Relaxed structures from a DFT study of Ni(CO) adsorbed on Ni/Si-terminated NiSi(111)

They can include metastable forms and reference structures, such as a clean host or a free molecule. Learned potentials proposed many of the starting structures, and made any amorphous part.

A slab (CNi43OSi48), relaxed in rev-vdW-DF2 with the first 51 atoms held:
93
Lattice="12.2077 0 0 -3.6401 9.4845 0 0 0 25" pbc="T T F"
Si 10.925 0.632 6
Si 5.643 3.794 6
Si 0.36 6.955 6
Ni 10.224 2.833 6.214
Ni 4.942 5.995 6.214
Ni -0.341 9.156 6.214
Si 5.426 0.475 6.349
Si 0.144 3.637 6.349
Si 7.069 6.798 6.349
Si 1.746 1.488 6.425
Si 8.671 4.65 6.425
Si 3.389 7.811 6.425
Ni 3.874 2.291 6.56
Ni -1.409 5.453 6.56
Ni 5.516 8.614 6.56
Si 8.455 1.331 6.774
Si 3.172 4.492 6.774
Si -2.11 7.654 6.774
Ni 6.365 2.25 7.511
Ni 1.083 5.412 7.511
Ni 8.008 8.573 7.511
Ni -0.119 1.743 7.78
Ni 6.806 4.905 7.78
Ni 1.523 8.066 7.78
Si 9.998 2.662 8.517
Si 4.716 5.824 8.517
Si -0.567 8.985 8.517
Ni 2.372 1.702 8.731
Ni 9.297 4.863 8.731
Ni 4.015 8.025 8.731
Si 6.102 0.357 8.942
Si 4.499 2.505 8.866
Si 0.82 3.518 8.942
Si -0.783 5.667 8.866
Si 7.745 6.68 8.942
Si 6.142 8.828 8.866
Ni 8.229 1.16 9.077
Ni 2.947 4.321 9.077
Ni -2.336 7.483 9.077
Si 0.603 0.2 9.291
Si 7.528 3.361 9.291
Si 2.246 6.522 9.291
Ni 10.721 1.119 10.028
Ni 5.438 4.28 10.028
Ni 0.156 7.441 10.028
Ni 4.236 0.612 10.296
Ni -1.046 3.773 10.296
Ni 5.879 6.934 10.296
Si 2.147 1.531 11.033
Si 9.072 4.692 11.033
Si 3.789 7.854 11.033
Ni 6.731 0.557 11.234
Ni 8.361 6.886 11.239
Ni 1.433 3.721 11.254
Si 8.868 1.36 11.434
Si 3.576 4.494 11.414
Si -1.708 7.667 11.408
Si 5.175 2.362 11.479
Si -0.102 5.536 11.459
Si 6.816 8.703 11.465
Ni 0.381 0.014 11.579
Ni 7.31 3.163 11.584
Ni 2.032 6.326 11.576
Si -0.334 2.227 11.789
Si 6.616 5.382 11.79
Si 1.33 8.544 11.784
Ni 4.504 6.281 12.519
Ni -0.782 9.451 12.522
Ni 9.739 3.154 12.62
Ni -1.962 5.779 12.8
Ni 4.944 8.9 12.834
Ni 3.3 2.6 12.856
Si 6.569 0.258 13.63
Si 8.222 6.623 13.649
Ni 5.7 2.482 13.723
Si 1.272 3.396 13.658
Ni 0.475 5.645 13.682
Ni 7.385 8.807 13.699
Si 2.611 6.314 13.932
Si -2.682 9.473 13.934
Si 9.527 1.167 14.032
Ni -0.48 1.822 13.966
Si 7.825 3.014 14.014
Si 4.247 4.387 14.033
Ni 6.45 4.98 13.976
Si -1.021 7.546 14.037
Ni 1.182 8.144 13.972
Si 4.192 0.857 14.232
Si 5.843 7.197 14.221
Si -1.049 4.07 14.279
Ni 9.061 4.77 14.738
C 8.953 4.643 16.494
O 8.859 4.574 17.639

A slab (CNi43OSi48), relaxed in rev-vdW-DF2 with the first 51 atoms held:
93
Lattice="12.2077 0 0 -3.6401 9.4845 0 0 0 25" pbc="T T F"
Si 10.925 0.632 6
Si 5.643 3.794 6
Si 0.36 6.955 6
Ni 10.224 2.833 6.214
Ni 4.942 5.995 6.214
Ni -0.341 9.156 6.214
Si 5.426 0.475 6.349
Si 0.144 3.637 6.349
Si 7.069 6.798 6.349
Si 1.746 1.488 6.425
Si 8.671 4.65 6.425
Si 3.389 7.811 6.425
Ni 3.874 2.291 6.56
Ni -1.409 5.453 6.56
Ni 5.516 8.614 6.56
Si 8.455 1.331 6.774
Si 3.172 4.492 6.774
Si -2.11 7.654 6.774
Ni 6.365 2.25 7.511
Ni 1.083 5.412 7.511
Ni 8.008 8.573 7.511
Ni -0.119 1.743 7.78
Ni 6.806 4.905 7.78
Ni 1.523 8.066 7.78
Si 9.998 2.662 8.517
Si 4.716 5.824 8.517
Si -0.567 8.985 8.517
Ni 2.372 1.702 8.731
Ni 9.297 4.863 8.731
Ni 4.015 8.025 8.731
Si 6.102 0.357 8.942
Si 4.499 2.505 8.866
Si 0.82 3.518 8.942
Si -0.783 5.667 8.866
Si 7.745 6.68 8.942
Si 6.142 8.828 8.866
Ni 8.229 1.16 9.077
Ni 2.947 4.321 9.077
Ni -2.336 7.483 9.077
Si 0.603 0.2 9.291
Si 7.528 3.361 9.291
Si 2.246 6.522 9.291
Ni 10.721 1.119 10.028
Ni 5.438 4.28 10.028
Ni 0.156 7.441 10.028
Ni 4.236 0.612 10.296
Ni -1.046 3.773 10.296
Ni 5.879 6.934 10.296
Si 2.147 1.531 11.033
Si 9.072 4.692 11.033
Si 3.789 7.854 11.033
Ni 6.725 0.564 11.236
Ni 1.437 3.723 11.243
Ni 8.376 6.885 11.222
Si 8.864 1.347 11.41
Si 3.58 4.517 11.41
Si -0.116 5.537 11.45
Si -1.698 7.686 11.444
Si 5.178 2.378 11.462
Si 6.821 8.685 11.485
Ni 0.386 0.005 11.583
Ni 7.312 3.17 11.58
Ni 2.029 6.328 11.563
Si -0.326 2.224 11.79
Si 6.624 5.396 11.794
Si 1.333 8.551 11.794
Ni 9.755 3.144 12.544
Ni 4.503 6.308 12.531
Ni -0.798 9.474 12.601
Ni 3.304 2.634 12.83
Ni -1.996 5.758 12.842
Ni 4.937 8.934 12.845
Si 6.568 0.273 13.628
Si 1.266 3.385 13.64
Ni 0.506 5.631 13.645
Si 8.209 6.647 13.634
Ni 5.755 2.555 13.68
Ni 7.35 8.871 13.722
Si 7.875 3.255 13.944
Si 2.615 6.38 13.914
Si 0.856 0.205 13.962
Si 9.444 1.245 14.03
Ni -0.596 1.917 13.977
Si 4.231 4.406 14.018
Ni 6.433 5.048 13.984
Ni 1.17 8.166 13.982
Si -0.998 7.354 14.072
Si -1.083 4.103 14.229
Si 5.844 7.24 14.244
Si 4.284 0.992 14.251
Ni -0.958 9.286 15.143
C 2.321 0.327 16.783
O 2.063 0.673 17.85

A slab (CNi43OSi48), relaxed in rev-vdW-DF2 with the first 51 atoms held:
93
Lattice="12.2077 0 0 -3.6401 9.4845 0 0 0 25" pbc="T T F"
Si 10.925 0.632 6
Si 5.643 3.794 6
Si 0.36 6.955 6
Ni 10.224 2.833 6.214
Ni 4.942 5.995 6.214
Ni -0.341 9.156 6.214
Si 5.426 0.475 6.349
Si 0.144 3.637 6.349
Si 7.069 6.798 6.349
Si 1.746 1.488 6.425
Si 8.671 4.65 6.425
Si 3.389 7.811 6.425
Ni 3.874 2.291 6.56
Ni -1.409 5.453 6.56
Ni 5.516 8.614 6.56
Si 8.455 1.331 6.774
Si 3.172 4.492 6.774
Si -2.11 7.654 6.774
Ni 6.365 2.25 7.511
Ni 1.083 5.412 7.511
Ni 8.008 8.573 7.511
Ni -0.119 1.743 7.78
Ni 6.806 4.905 7.78
Ni 1.523 8.066 7.78
Si 9.998 2.662 8.517
Si 4.716 5.824 8.517
Si -0.567 8.985 8.517
Ni 2.372 1.702 8.731
Ni 9.297 4.863 8.731
Ni 4.015 8.025 8.731
Si 6.102 0.357 8.942
Si 4.499 2.505 8.866
Si 0.82 3.518 8.942
Si -0.783 5.667 8.866
Si 7.745 6.68 8.942
Si 6.142 8.828 8.866
Ni 8.229 1.16 9.077
Ni 2.947 4.321 9.077
Ni -2.336 7.483 9.077
Si 0.603 0.2 9.291
Si 7.528 3.361 9.291
Si 2.246 6.522 9.291
Ni 10.721 1.119 10.028
Ni 5.438 4.28 10.028
Ni 0.156 7.441 10.028
Ni 4.236 0.612 10.296
Ni -1.046 3.773 10.296
Ni 5.879 6.934 10.296
Si 2.147 1.531 11.033
Si 9.072 4.692 11.033
Si 3.789 7.854 11.033
Ni 6.733 0.562 11.222
Ni 1.442 3.725 11.235
Ni 8.362 6.885 11.244
Si 8.868 1.363 11.444
Si 3.581 4.509 11.409
Si -1.702 7.678 11.411
Si 6.809 8.698 11.448
Si 5.178 2.362 11.484
Si -0.105 5.538 11.462
Ni 0.387 0.004 11.562
Ni 7.311 3.166 11.581
Ni 2.029 6.331 11.579
Si -0.31 2.228 11.795
Si 6.598 5.385 11.791
Si 1.342 8.557 11.793
Ni 4.472 6.306 12.544
Ni -0.779 9.47 12.53
Ni 9.768 3.151 12.599
Ni 3.294 2.611 12.846
Ni -1.979 5.795 12.832
Ni 4.93 8.919 12.842
Si 6.569 0.325 13.634
Si 1.284 3.436 13.627
Si 8.191 6.543 13.642
Ni 7.434 8.791 13.643
Ni 5.709 2.549 13.72
Ni 0.472 5.717 13.679
Si 0.974 0.059 13.912
Si 2.593 6.418 13.944
Ni -0.472 1.845 13.984
Si 7.783 3.372 13.958
Si 4.16 4.407 14.029
Ni 6.327 5.08 13.978
Si -1.051 7.569 14.019
Ni 1.151 8.21 13.984
Si 9.571 1.028 14.071
Si 4.203 0.918 14.242
Si 5.844 7.266 14.229
Si -0.998 4.155 14.257
Ni 9.605 2.961 15.14
C 9.242 3.482 16.781
O 8.988 3.824 17.851
